Relaxed structures from a DFT study of one He atom in amorphous HfSiO4

They can include metastable forms, forms that only their symmetry keeps from distorting, and reference structures, such as a clean host or a free molecule. Many lattices were held, and may come from another functional. Learned potentials proposed many of the starting structures, and made any amorphous part.

A cell of the film with one added He (1 He, 18 Hf, 72 O and 18 Si atoms), relaxed in r2SCAN+rVV10:
109
Lattice="11.2157 -0.1662 -0.1465 -0.1664 11.2739 -0.4924 -0.1392 -0.4889 11.7162" pbc="T T T"
O 2.548 9.427 -0.409
O -0.001 6.435 -0.129
O 6.967 9.041 -0.135
Si 8.044 10.325 -0.147
Si 9.19 3.057 0.008
O 8.497 6.796 -0.024
Si 2.229 2.147 0.328
O 7.639 3.46 0.333
O 5.743 5.069 0.297
Hf 6.094 7.202 0.313
O 1.096 3.277 0.388
O 9.554 10.203 0.379
Hf 0.151 4.843 1.029
O 7.514 0.289 1.074
O 4.585 8.026 1.113
O 0.918 8.414 1.072
O 9.884 2.96 1.492
Hf 2.92 9.052 1.524
Si 8.703 6.794 1.585
Hf 10.756 9.457 1.712
Hf 5.746 0.667 1.832
O 3.811 10.889 1.815
O 2.616 1.819 1.897
O 5.71 2.572 1.955
O 7.164 6.422 2.035
O 9.745 5.626 2.139
O 1.556 5.704 2.097
O 9.319 8.12 2.219
O 1.356 10.689 2.184
Hf 6.294 4.385 2.32
Si 2.713 0.542 2.85
O 2.621 8.009 3.173
O 4.789 4.821 3.414
Si 1.806 6.656 3.372
Hf 9.828 2.533 3.534
O 10.447 9.959 3.631
O 6.086 0.287 3.759
O 7.715 4.037 3.752
Si 10.28 5.733 3.761
O 0.045 1.509 3.893
O 10.816 4.255 3.933
O 0.268 7.057 3.876
O 8.46 1.253 4.087
He 2.068 3.29 4.153
O 2.767 0.761 4.428
O 2.528 5.79 4.522
Si 4.066 5.372 4.742
O 9.284 6.501 4.724
Si 7.066 0.934 4.848
Hf 10.104 8.393 4.923
Hf 0.962 0.119 5.025
O 4.944 6.678 5.141
O 8.266 9.008 5.141
O 1.045 9.457 5.294
O 6.542 2.382 5.43
Si 7.47 3.704 5.354
O 5.623 9.16 5.76
O 9.02 3.351 5.854
O 4.015 4.275 5.924
Si 7.14 9.721 6.02
O 7.264 0.021 6.18
O 6.897 4.832 6.335
Si 4.912 7.814 6.261
O 0.923 1.017 6.734
O 0.687 6.78 6.682
O 3.418 7.951 6.875
O 10.43 8.67 6.918
Hf 1.448 8.642 7.025
O 0.039 4.169 7.232
Si 9.698 3.583 7.344
Si 3.608 4.214 7.48
O 5.766 7.294 7.589
O 7.491 9.398 7.6
Si 0.776 5.548 7.699
O 3.098 2.79 7.91
O 2.428 5.344 7.862
O 1.787 10.432 8.033
O 8.978 4.832 8.133
O 9.462 2.215 8.176
Hf 6.841 5.542 8.176
O 4.777 4.969 8.348
Hf 1.931 1.246 8.374
Hf 9.429 9.111 8.58
O 10.19 -0.311 8.954
Hf 3.736 6.868 9.008
O 8.056 7.12 8.964
O 1.981 8.128 8.996
O 0.206 5.898 9.172
O 3.816 0.643 9.328
Si 10.181 1.26 9.299
Hf 6.471 8.538 9.303
O 4.516 8.946 9.306
O 0.491 1.958 9.49
Hf 2.865 10.124 9.762
O 7.186 4.472 9.853
O 10.399 7.906 9.886
O 7.936 9.888 9.935
Hf 9.534 5.805 10.001
O 5.628 6.731 10.032
O 5.707 2.358 10.267
Si 4.468 1.383 10.621
O 2.798 6.278 10.578
O 9.324 1.356 10.711
Hf 1.089 7.347 10.743
Si 6.424 3.615 10.965
O 9.698 3.888 11.039
O 1.863 0.269 11.236
O 3.388 2.362 11.336
O 4.755 0.075 11.567

A cell of the film with one added He (1 He, 18 Hf, 72 O and 18 Si atoms), relaxed in r2SCAN+rVV10:
109
Lattice="11.2157 -0.1662 -0.1465 -0.1664 11.2739 -0.4924 -0.1392 -0.4889 11.7162" pbc="T T T"
O 2.545 9.455 -0.386
O -0.01 6.463 -0.113
O 6.972 9.06 -0.118
Si 8.051 10.343 -0.133
Si 9.204 3.066 0.022
O 8.503 6.817 -0.001
Si 2.236 2.172 0.304
O 5.782 5.087 0.307
Hf 6.105 7.22 0.332
O 1.123 3.321 0.378
O 7.655 3.465 0.352
O 9.559 10.219 0.399
Hf 0.146 4.862 1.036
O 7.521 0.311 1.08
He 3.488 4.837 1.111
O 4.586 8.038 1.127
O 0.924 8.435 1.096
O 9.906 2.977 1.505
Hf 2.926 9.069 1.547
Si 8.709 6.815 1.609
Hf 10.763 9.48 1.734
Hf 5.753 0.685 1.84
O 3.815 10.911 1.829
O 2.617 1.834 1.872
O 5.712 2.591 1.96
O 1.507 5.746 2.123
O 7.17 6.444 2.06
O 9.749 5.645 2.163
O 9.329 8.14 2.247
O 1.363 10.713 2.202
Hf 6.317 4.397 2.335
Si 2.716 0.574 2.848
O 2.63 8.019 3.197
Si 1.803 6.674 3.4
O 4.827 4.816 3.453
Hf 9.838 2.557 3.555
O 10.461 9.989 3.652
O 6.102 0.3 3.763
O 7.737 4.044 3.763
Si 10.284 5.753 3.786
O 0.06 1.54 3.922
O 0.271 7.081 3.919
O 10.822 4.277 3.964
O 8.475 1.266 4.104
O 2.772 0.824 4.421
O 2.532 5.764 4.513
O 9.282 6.524 4.742
Si 4.07 5.365 4.763
Si 7.076 0.946 4.858
Hf 10.106 8.418 4.933
Hf 0.985 0.149 5.044
O 4.932 6.68 5.165
O 8.268 9.028 5.154
O 1.064 9.483 5.311
O 6.549 2.395 5.436
Si 7.479 3.716 5.365
O 5.624 9.164 5.772
O 9.028 3.364 5.869
O 4.007 4.273 5.949
Si 7.138 9.734 6.033
O 7.26 0.034 6.192
O 6.901 4.843 6.345
Si 4.914 7.82 6.28
O 0.702 6.788 6.703
O 0.955 1.034 6.759
O 3.422 7.96 6.9
O 10.437 8.683 6.928
Hf 1.453 8.655 7.038
O 0.045 4.181 7.254
Si 9.703 3.6 7.359
Si 3.612 4.219 7.509
O 5.774 7.304 7.605
O 7.492 9.412 7.613
Si 0.783 5.559 7.722
O 2.434 5.35 7.893
O 3.111 2.798 7.953
O 1.791 10.439 8.049
O 8.985 4.854 8.141
O 9.453 2.233 8.191
Hf 6.849 5.553 8.187
Hf 1.942 1.254 8.412
O 4.786 4.98 8.367
Hf 9.435 9.13 8.589
O 10.193 -0.292 8.959
Hf 3.741 6.877 9.031
O 8.061 7.134 8.979
O 1.989 8.142 9.017
O 0.209 5.915 9.193
O 3.851 0.63 9.321
Si 10.182 1.278 9.307
Hf 6.479 8.548 9.318
O 4.522 8.948 9.326
O 0.486 1.987 9.496
Hf 2.875 10.128 9.771
O 7.207 4.481 9.863
O 10.405 7.929 9.898
O 7.945 9.9 9.948
Hf 9.534 5.823 10.017
O 5.638 6.74 10.051
O 5.734 2.361 10.279
Si 4.493 1.382 10.612
O 2.799 6.298 10.604
O 9.334 1.365 10.726
Hf 1.09 7.369 10.764
Si 6.448 3.623 10.976
O 9.701 3.902 11.049
O 1.861 0.3 11.2
O 3.399 2.365 11.299
O 4.761 0.084 11.577

A cell of the film with one added He (1 He, 18 Hf, 72 O and 18 Si atoms), relaxed in r2SCAN+rVV10:
109
Lattice="11.2157 -0.1662 -0.1465 -0.1664 11.2739 -0.4924 -0.1392 -0.4889 11.7162" pbc="T T T"
O 2.511 9.423 -0.404
O -0.022 6.418 -0.136
O 6.945 9.01 -0.135
Si 8.019 10.297 -0.14
Si 9.169 3.041 0.006
O 8.477 6.77 -0.031
Si 2.207 2.135 0.303
O 7.623 3.453 0.344
O 5.714 5.043 0.29
Hf 6.064 7.174 0.309
O 1.082 3.27 0.361
O 9.529 10.182 0.391
Hf 0.133 4.824 1.02
O 7.482 0.256 1.08
O 4.55 8.004 1.094
O 0.897 8.39 1.081
O 9.872 2.937 1.486
Hf 2.892 9.03 1.529
Si 8.68 6.766 1.577
Hf 10.73 9.431 1.722
Hf 5.715 0.646 1.832
O 3.779 10.871 1.819
O 2.574 1.792 1.872
O 5.679 2.551 1.931
O 7.142 6.387 2.025
O 9.726 5.603 2.134
O 1.544 5.688 2.075
O 9.292 8.093 2.216
O 1.329 10.666 2.193
Hf 6.277 4.356 2.312
Si 2.679 0.53 2.843
He 6.559 8.921 2.937
O 2.619 7.972 3.176
O 4.779 4.781 3.419
Si 1.794 6.622 3.362
Hf 9.805 2.516 3.532
O 10.427 9.934 3.641
O 7.695 4.01 3.746
O 6.046 0.295 3.763
Si 10.268 5.712 3.753
O 0.019 1.491 3.905
O 10.808 4.234 3.921
O 0.257 7.033 3.865
O 8.434 1.234 4.082
O 2.733 0.777 4.417
O 2.499 5.724 4.5
Si 4.039 5.325 4.741
O 9.276 6.477 4.723
Si 7.042 0.919 4.849
Hf 10.099 8.366 4.934
Hf 0.943 0.106 5.034
O 4.905 6.638 5.144
O 8.262 8.979 5.162
O 1.035 9.439 5.294
O 6.529 2.365 5.445
Si 7.452 3.688 5.351
O 9.006 3.339 5.843
O 5.613 9.119 5.752
O 3.985 4.231 5.926
Si 7.123 9.693 6.023
O 7.242 -0.011 6.169
O 6.879 4.818 6.329
Si 4.893 7.78 6.259
O 0.913 0.991 6.749
O 0.672 6.76 6.669
O 3.402 7.928 6.878
O 10.424 8.65 6.929
Hf 1.436 8.624 7.025
O 0.017 4.152 7.23
Si 9.676 3.565 7.338
Si 3.581 4.185 7.485
O 5.748 7.267 7.588
O 7.466 9.381 7.607
Si 0.755 5.532 7.692
O 3.067 2.768 7.931
O 2.406 5.324 7.86
O 1.774 10.407 8.033
O 8.957 4.812 8.13
O 9.425 2.194 8.161
Hf 6.82 5.516 8.176
O 4.755 4.942 8.345
Hf 1.905 1.223 8.399
Hf 9.411 9.096 8.583
O 10.165 -0.325 8.953
Hf 3.717 6.842 9.007
O 8.038 7.097 8.96
O 1.965 8.106 8.997
O 0.184 5.89 9.163
O 3.812 0.614 9.318
Si 10.146 1.248 9.291
Hf 6.455 8.511 9.304
O 4.498 8.914 9.311
O 0.449 1.958 9.482
O 7.164 4.441 9.849
Hf 2.854 10.099 9.758
O 10.379 7.893 9.891
O 7.917 9.862 9.942
Hf 9.515 5.786 9.996
O 5.612 6.7 10.027
O 5.704 2.318 10.275
Si 4.455 1.353 10.615
O 2.778 6.263 10.58
O 9.285 1.343 10.702
Hf 1.068 7.333 10.744
Si 6.404 3.589 10.965
O 9.679 3.87 11.035
O 1.837 0.269 11.187
O 3.376 2.341 11.322
O 4.722 0.042 11.566

A cell of the film with one added He (1 He, 18 Hf, 72 O and 18 Si atoms), relaxed in r2SCAN+rVV10:
109
Lattice="11.5174 -0.1137 0.3405 -0.1137 11.4599 0.1998 0.3405 0.1998 11.2879" pbc="T T T"
O 4.524 0.007 1.012
O 0.67 8.419 0.958
Hf 1.199 1.511 1.289
O 8.547 2.221 1.33
O 9.606 9.005 1.255
O 8.195 11.249 1.262
O 0.949 3.483 1.369
O 11.105 0.334 1.497
Si 8.477 3.889 1.509
Si 10.691 7.781 1.455
O 9.99 4.264 1.912
O 7.481 6.983 1.949
O 3.364 9.258 2.083
He 4.687 2.964 2.178
O 2.5 6.286 2.157
Hf 7.673 9.201 2.188
Si 4.423 10.399 2.43
Hf 1.873 8.154 2.478
O 5.867 9.741 2.597
Hf 9.598 0.582 2.697
Si 11.278 3.704 2.736
O 7.477 4.15 2.763
O 2.115 1.002 2.904
O 10.536 7.082 2.911
O 4.978 6.282 3.232
O 10.948 2.25 3.449
Si 3.414 5.924 3.429
Hf 6.889 6.226 3.73
O 8.184 10.684 3.721
O 0.95 9.357 3.756
O 11.47 4.833 3.879
O 4.093 11.135 3.852
O 7.783 8.175 4.069
Si 2.989 0.624 4.189
O 8.679 1.665 4.226
O 3.016 4.587 4.203
Si 10.402 6.043 4.18
O 8.861 5.538 4.367
O 2.873 7.236 4.392
O 10.819 11.315 4.65
Hf 7.877 3.553 4.802
O 6.272 4.706 4.913
Si 0.455 10.362 4.873
Hf 7.299 0.221 5.045
O 3.629 1.871 4.956
O 6.534 2.09 5.352
O 1.782 11.274 5.417
O 10.917 6.755 5.507
Hf 10.59 1.576 5.618
Si 7.58 8.334 5.681
O 0.88 2.337 5.79
O 9.761 3.474 5.842
O 3.941 9.102 5.83
Hf 2.524 3.607 5.859
O 6.71 6.991 5.895
Si 3.179 7.671 5.927
O 6.55 9.599 5.988
O 8.689 0.187 6.355
O 5.234 11.487 6.368
O 11.357 9.415 6.474
O 4.491 3.938 6.6
O 8.836 8.608 6.608
Hf 4.985 1.985 6.742
O 1.769 7.703 6.728
Si 5.049 9.913 6.674
O 4.064 6.629 6.825
O 7.742 4.328 6.888
Hf 5.835 5.382 6.851
O 1.81 4.945 7.035
O 11.072 0.327 7.189
Si 9.301 4.13 7.301
Hf 11.286 7.437 7.299
O 3.057 2.018 7.396
Hf 1.483 0.853 7.48
Hf 9.662 10.233 7.613
O 9.914 5.51 7.901
O 6.268 2.329 8.217
O 9.721 2.864 8.241
O 4.786 9.68 8.232
Hf 2.417 6.287 8.414
O 2.278 10.674 8.366
O 5.987 5.491 8.822
O 0.433 6.556 8.766
O 10.487 8.637 8.764
O 0.564 1.935 8.855
O 2.9 8.102 9.13
Si 3.329 9.633 9.076
O 8.797 10.446 9.365
Si 10.671 2.498 9.544
O 3.476 5.189 9.647
O 4.873 0.973 9.79
Si 5.965 2.16 9.784
O 8.586 7.064 9.862
Hf 10.269 5.759 9.987
Si 5.022 5.046 10.068
O 10.812 3.905 10.33
O 9.828 1.416 10.4
O 5.383 3.504 10.465
Hf 9.305 8.919 10.458
O 3.645 10.175 10.571
O 7.223 1.669 10.674
Si 4.007 0.212 10.915
O 2.643 1.029 11.139
O 5.473 6.019 11.29
Si 8.582 1.294 11.395
Hf 7.274 6.75 11.379
O 7.528 8.835 11.446
O 8.44 4.975 11.483
O 10.611 7.092 11.46

A cell of the film with one added He (1 He, 18 Hf, 72 O and 18 Si atoms), relaxed in r2SCAN+rVV10:
109
Lattice="11.5174 -0.1137 0.3405 -0.1137 11.4599 0.1998 0.3405 0.1998 11.2879" pbc="T T T"
O 4.517 0.01 1.013
O 0.668 8.419 0.962
Hf 1.199 1.514 1.291
O 8.55 2.224 1.328
O 9.603 9.004 1.261
O 8.197 11.251 1.26
O 0.946 3.486 1.37
O 11.107 0.337 1.504
Si 8.476 3.891 1.508
Si 10.689 7.781 1.458
O 9.988 4.267 1.915
O 7.48 6.985 1.947
O 3.363 9.257 2.081
O 2.498 6.286 2.156
Hf 7.672 9.203 2.187
Si 4.42 10.4 2.429
Hf 1.873 8.154 2.48
O 5.866 9.744 2.594
Hf 9.596 0.584 2.697
Si 11.277 3.706 2.739
O 7.474 4.15 2.761
O 2.116 1.005 2.904
O 10.534 7.079 2.911
O 4.977 6.284 3.229
Si 3.414 5.923 3.426
O 10.947 2.252 3.451
Hf 6.887 6.228 3.728
O 8.182 10.686 3.72
O 0.952 9.36 3.758
O 11.47 4.833 3.883
O 4.09 11.133 3.853
O 7.783 8.176 4.066
Si 2.988 0.625 4.19
O 8.676 1.667 4.224
O 3.019 4.584 4.199
Si 10.4 6.043 4.181
O 8.859 5.537 4.366
O 2.872 7.234 4.391
O 10.816 11.316 4.65
Hf 7.876 3.555 4.801
O 6.271 4.709 4.912
Si 0.453 10.364 4.873
Hf 7.297 0.223 5.044
O 3.63 1.871 4.956
O 6.533 2.092 5.353
O 1.78 11.278 5.418
O 10.912 6.756 5.507
Hf 10.588 1.577 5.618
Si 7.577 8.337 5.677
O 0.879 2.339 5.789
O 9.76 3.475 5.842
O 3.938 9.105 5.828
Hf 2.523 3.61 5.857
O 6.707 6.995 5.891
Si 3.178 7.672 5.925
O 6.547 9.602 5.981
O 8.688 0.189 6.354
O 5.232 11.489 6.369
O 11.356 9.416 6.473
O 4.49 3.941 6.598
O 8.832 8.612 6.604
Hf 4.984 1.988 6.743
O 1.768 7.705 6.725
Si 5.048 9.914 6.671
Hf 5.834 5.385 6.849
O 4.064 6.632 6.825
O 7.741 4.33 6.887
O 1.809 4.95 7.031
O 11.072 0.327 7.189
Si 9.3 4.131 7.3
Hf 11.285 7.438 7.298
O 3.056 2.025 7.394
Hf 1.484 0.856 7.473
Hf 9.66 10.233 7.611
O 9.913 5.511 7.901
O 6.265 2.332 8.219
O 9.72 2.866 8.241
O 4.791 9.677 8.23
Hf 2.416 6.29 8.412
O 2.289 10.68 8.355
O 0.566 1.938 8.849
O 5.989 5.491 8.82
O 0.433 6.557 8.765
O 10.481 8.633 8.758
O 2.897 8.107 9.126
Si 3.333 9.635 9.07
O 8.797 10.447 9.364
Si 10.673 2.501 9.542
O 3.478 5.192 9.644
O 4.87 0.978 9.794
Si 5.965 2.163 9.787
O 8.586 7.067 9.861
Hf 10.268 5.761 9.987
Si 5.023 5.049 10.067
O 10.813 3.907 10.329
O 9.832 1.417 10.399
O 5.384 3.508 10.47
Hf 9.308 8.922 10.458
O 3.644 10.178 10.566
O 7.225 1.671 10.672
He 11.672 10.558 10.689
Si 4.003 0.214 10.914
O 2.635 1.024 11.136
O 5.472 6.026 11.287
Si 8.584 1.296 11.393
Hf 7.274 6.754 11.377
O 7.53 8.838 11.445
O 8.442 4.978 11.482
O 10.613 7.097 11.458

A cell of the film with one added He (1 He, 18 Hf, 72 O and 18 Si atoms), relaxed in r2SCAN+rVV10:
109
Lattice="11.5174 -0.1137 0.3405 -0.1137 11.4599 0.1998 0.3405 0.1998 11.2879" pbc="T T T"
O 4.509 0.008 1.009
O 0.672 8.43 0.964
Hf 1.194 1.521 1.285
O 8.548 2.219 1.331
O 9.607 9.005 1.259
O 8.195 11.247 1.26
O 0.946 3.493 1.369
O 11.104 0.339 1.492
Si 8.475 3.886 1.513
Si 10.696 7.785 1.46
O 9.985 4.267 1.919
O 7.484 6.985 1.954
O 3.374 9.244 2.079
O 2.499 6.284 2.151
Hf 7.672 9.205 2.188
Si 4.418 10.4 2.426
Hf 1.876 8.153 2.481
O 5.869 9.756 2.594
Hf 9.599 0.583 2.695
Si 11.277 3.709 2.739
O 7.474 4.147 2.766
O 2.107 1.009 2.9
O 10.541 7.086 2.917
O 4.977 6.282 3.229
O 10.949 2.252 3.447
Si 3.413 5.919 3.422
Hf 6.886 6.23 3.733
O 8.186 10.686 3.72
O 0.96 9.359 3.761
O 4.078 11.133 3.845
O 11.469 4.834 3.885
O 7.772 8.182 4.07
Si 2.981 0.63 4.184
O 8.681 1.668 4.224
O 3.018 4.58 4.194
Si 10.402 6.046 4.183
O 8.86 5.542 4.367
O 2.866 7.225 4.39
O 10.818 11.315 4.646
Hf 7.879 3.557 4.804
O 3.627 1.877 4.947
O 6.271 4.708 4.913
Si 0.455 10.364 4.873
Hf 7.298 0.225 5.04
O 6.539 2.096 5.354
O 1.778 11.282 5.418
O 10.915 6.757 5.511
Hf 10.586 1.578 5.612
Si 7.571 8.34 5.682
O 0.874 2.343 5.786
O 9.76 3.474 5.85
O 3.937 9.1 5.808
Hf 2.521 3.608 5.852
O 6.707 6.993 5.893
Si 3.177 7.669 5.921
O 6.54 9.602 5.998
O 5.226 11.497 6.333
O 8.684 0.186 6.354
O 11.355 9.419 6.475
O 4.487 3.939 6.595
O 8.831 8.615 6.604
Hf 4.983 1.988 6.737
O 1.771 7.707 6.725
Si 5.029 9.928 6.656
Hf 5.832 5.381 6.848
O 4.066 6.636 6.825
O 7.742 4.337 6.887
O 1.814 4.951 7.028
O 11.061 0.335 7.187
Si 9.298 4.137 7.306
Hf 11.289 7.439 7.301
O 3.057 2.011 7.389
Hf 1.468 0.864 7.478
Hf 9.659 10.233 7.612
O 9.918 5.515 7.905
O 6.263 2.328 8.215
O 4.729 9.739 8.211
O 9.705 2.877 8.257
Hf 2.422 6.289 8.412
O 2.216 10.672 8.38
He 6.678 8.175 8.541
O 5.987 5.476 8.818
O 0.439 6.557 8.766
O 10.485 8.636 8.763
O 0.559 1.951 8.851
O 2.898 8.107 9.126
Si 3.292 9.647 9.072
O 8.793 10.44 9.365
Si 10.665 2.505 9.55
O 3.478 5.19 9.646
O 4.873 0.97 9.789
Si 5.964 2.158 9.784
O 8.602 7.057 9.877
Hf 10.28 5.76 9.994
Si 5.023 5.041 10.067
O 10.813 3.906 10.345
O 9.829 1.413 10.401
O 5.38 3.5 10.47
Hf 9.312 8.918 10.462
O 3.617 10.185 10.567
O 7.224 1.667 10.671
Si 3.995 0.22 10.91
O 2.64 1.05 11.131
O 5.479 6.021 11.283
Si 8.581 1.292 11.394
Hf 7.28 6.746 11.385
O 7.532 8.832 11.445
O 8.438 4.971 11.487
O 10.627 7.091 11.467

A cell of the film with one added He (1 He, 18 Hf, 72 O and 18 Si atoms), relaxed in r2SCAN+rVV10:
109
Lattice="11.5174 -0.1137 0.3405 -0.1137 11.4599 0.1998 0.3405 0.1998 11.2879" pbc="T T T"
O 4.522 0.009 1.014
O 0.666 8.422 0.958
Hf 1.198 1.5 1.289
O 8.548 2.226 1.329
O 9.602 9.017 1.264
O 8.191 11.254 1.263
O 0.951 3.469 1.382
O 11.1 0.331 1.502
Si 8.48 3.893 1.507
Si 10.684 7.789 1.454
O 9.995 4.265 1.91
O 7.479 6.987 1.948
O 3.354 9.265 2.085
O 2.503 6.292 2.157
Hf 7.669 9.204 2.189
Si 4.419 10.4 2.432
Hf 1.867 8.156 2.48
O 5.861 9.737 2.597
Hf 9.591 0.584 2.699
Si 11.277 3.699 2.742
O 7.478 4.153 2.761
O 2.113 0.992 2.904
O 10.536 7.077 2.904
O 4.979 6.289 3.231
Si 3.417 5.928 3.428
O 10.938 2.25 3.456
Hf 6.89 6.23 3.729
O 8.176 10.687 3.722
O 0.944 9.358 3.76
O 11.471 4.832 3.881
O 4.094 11.135 3.855
O 7.786 8.178 4.07
Si 2.987 0.622 4.191
O 8.671 1.666 4.227
O 3.02 4.588 4.198
Si 10.402 6.044 4.177
O 8.861 5.539 4.365
O 2.87 7.238 4.391
O 10.814 11.317 4.653
Hf 7.874 3.555 4.801
O 6.271 4.711 4.911
Si 0.451 10.365 4.875
Hf 7.295 0.224 5.047
O 3.626 1.872 4.953
O 6.528 2.093 5.35
O 1.78 11.275 5.42
O 10.916 6.76 5.502
Hf 10.586 1.577 5.621
Si 7.579 8.337 5.681
O 0.877 2.338 5.788
O 9.758 3.476 5.841
O 3.939 9.107 5.826
Hf 2.521 3.609 5.853
O 6.709 6.995 5.893
Si 3.177 7.676 5.925
O 6.547 9.602 5.987
O 8.687 0.191 6.357
O 5.231 11.489 6.372
O 11.354 9.42 6.478
O 4.487 3.942 6.596
O 8.834 8.612 6.609
Hf 4.982 1.989 6.741
O 1.767 7.709 6.724
Si 5.047 9.914 6.674
Hf 5.833 5.385 6.847
O 4.062 6.635 6.824
O 7.738 4.326 6.883
O 1.804 4.951 7.024
O 11.07 0.33 7.194
Si 9.296 4.132 7.299
Hf 11.281 7.443 7.295
O 3.054 2.022 7.393
Hf 1.481 0.857 7.482
Hf 9.659 10.238 7.617
O 9.904 5.515 7.897
O 6.265 2.33 8.216
O 9.718 2.868 8.242
O 4.782 9.676 8.231
Hf 2.414 6.29 8.404
O 2.277 10.678 8.37
O 6.008 5.488 8.816
O 0.427 6.56 8.754
O 10.48 8.637 8.764
O 0.566 1.947 8.853
O 2.893 8.103 9.131
Si 3.327 9.632 9.076
O 8.8 10.455 9.37
Si 10.672 2.508 9.544
O 3.493 5.185 9.613
O 4.874 0.975 9.794
Si 5.967 2.161 9.784
O 8.576 7.07 9.856
Hf 10.263 5.77 9.98
Si 5.032 5.046 10.055
O 10.811 3.918 10.326
O 9.835 1.423 10.404
O 5.389 3.507 10.466
Hf 9.302 8.922 10.461
O 3.651 10.173 10.57
O 7.228 1.671 10.668
Si 4.008 0.211 10.915
O 2.64 1.022 11.135
He 1.46 5.91 11.275
O 5.47 6.026 11.278
Si 8.585 1.298 11.394
Hf 7.271 6.754 11.376
O 10.594 7.118 11.449
O 7.526 8.839 11.447
O 8.442 4.982 11.483

A cell of the film with one added He (1 He, 18 Hf, 72 O and 18 Si atoms), relaxed in r2SCAN+rVV10:
109
Lattice="11.5174 -0.1137 0.3405 -0.1137 11.4599 0.1998 0.3405 0.1998 11.2879" pbc="T T T"
O 4.533 -0.016 1.021
O 0.655 8.404 0.958
Hf 1.169 1.481 1.309
O 8.521 2.206 1.337
O 9.594 8.989 1.259
O 8.163 11.233 1.269
O 0.935 3.459 1.386
O 11.071 0.315 1.501
Si 8.459 3.874 1.513
Si 10.678 7.762 1.459
O 9.974 4.242 1.918
O 7.475 6.972 1.952
O 3.343 9.249 2.086
O 2.483 6.27 2.156
Hf 7.659 9.187 2.192
Si 4.412 10.378 2.441
Hf 1.856 8.139 2.479
O 5.849 9.704 2.614
Hf 9.568 0.568 2.701
Si 11.262 3.685 2.745
O 7.455 4.14 2.763
O 2.092 0.98 2.92
O 10.528 7.065 2.916
O 4.964 6.271 3.227
Si 3.401 5.909 3.426
O 10.928 2.23 3.455
Hf 6.873 6.215 3.73
O 8.16 10.67 3.727
O 0.936 9.345 3.758
O 11.452 4.814 3.888
O 4.08 11.12 3.86
O 7.781 8.159 4.072
Si 2.973 0.604 4.2
O 8.652 1.655 4.226
O 3.007 4.573 4.206
Si 10.385 6.026 4.184
O 8.843 5.521 4.367
O 2.858 7.223 4.387
O 10.798 11.299 4.647
Hf 7.855 3.541 4.806
O 6.252 4.698 4.915
Si 0.434 10.347 4.873
Hf 7.275 0.211 5.05
O 3.611 1.852 4.967
O 6.511 2.081 5.363
O 1.763 11.256 5.427
O 10.894 6.737 5.513
Hf 10.574 1.564 5.614
Si 7.565 8.321 5.681
O 0.862 2.326 5.787
O 9.741 3.459 5.844
O 3.921 9.095 5.827
Hf 2.506 3.596 5.862
O 6.689 6.982 5.891
Si 3.161 7.663 5.921
O 6.533 9.588 5.98
O 8.667 0.175 6.358
O 5.215 11.474 6.376
O 11.333 9.397 6.469
O 4.475 3.927 6.608
O 8.815 8.591 6.619
O 1.749 7.692 6.719
Si 5.035 9.898 6.671
Hf 4.963 1.973 6.753
O 4.046 6.623 6.821
O 7.721 4.312 6.885
Hf 5.818 5.373 6.851
O 1.791 4.932 7.037
O 11.057 0.306 7.174
Si 9.278 4.112 7.303
Hf 11.263 7.427 7.301
O 3.03 2.016 7.404
Hf 1.467 0.833 7.471
Hf 9.642 10.222 7.613
O 9.893 5.489 7.907
O 6.242 2.311 8.232
O 9.687 2.842 8.242
O 4.783 9.655 8.229
Hf 2.4 6.292 8.402
O 2.285 10.675 8.371
O 0.516 1.883 8.844
O 6.021 5.492 8.821
O 0.413 6.545 8.764
O 10.482 8.638 8.767
O 2.872 8.103 9.123
Si 3.329 9.624 9.076
O 8.778 10.434 9.366
Si 10.638 2.47 9.541
O 3.505 5.235 9.616
O 4.819 0.992 9.814
Si 5.932 2.159 9.799
O 8.588 7.058 9.862
Hf 10.258 5.736 9.992
Si 5.038 5.063 10.058
He 2.136 3.294 10.172
O 10.801 3.878 10.322
O 9.786 1.4 10.404
O 5.368 3.517 10.467
Hf 9.301 8.913 10.459
O 3.67 10.148 10.57
O 7.182 1.655 10.693
Si 3.996 0.181 10.936
O 2.608 0.942 11.186
O 5.473 6.032 11.288
Si 8.546 1.279 11.404
Hf 7.277 6.745 11.379
O 7.522 8.826 11.448
O 8.433 4.96 11.483
O 10.601 7.068 11.468
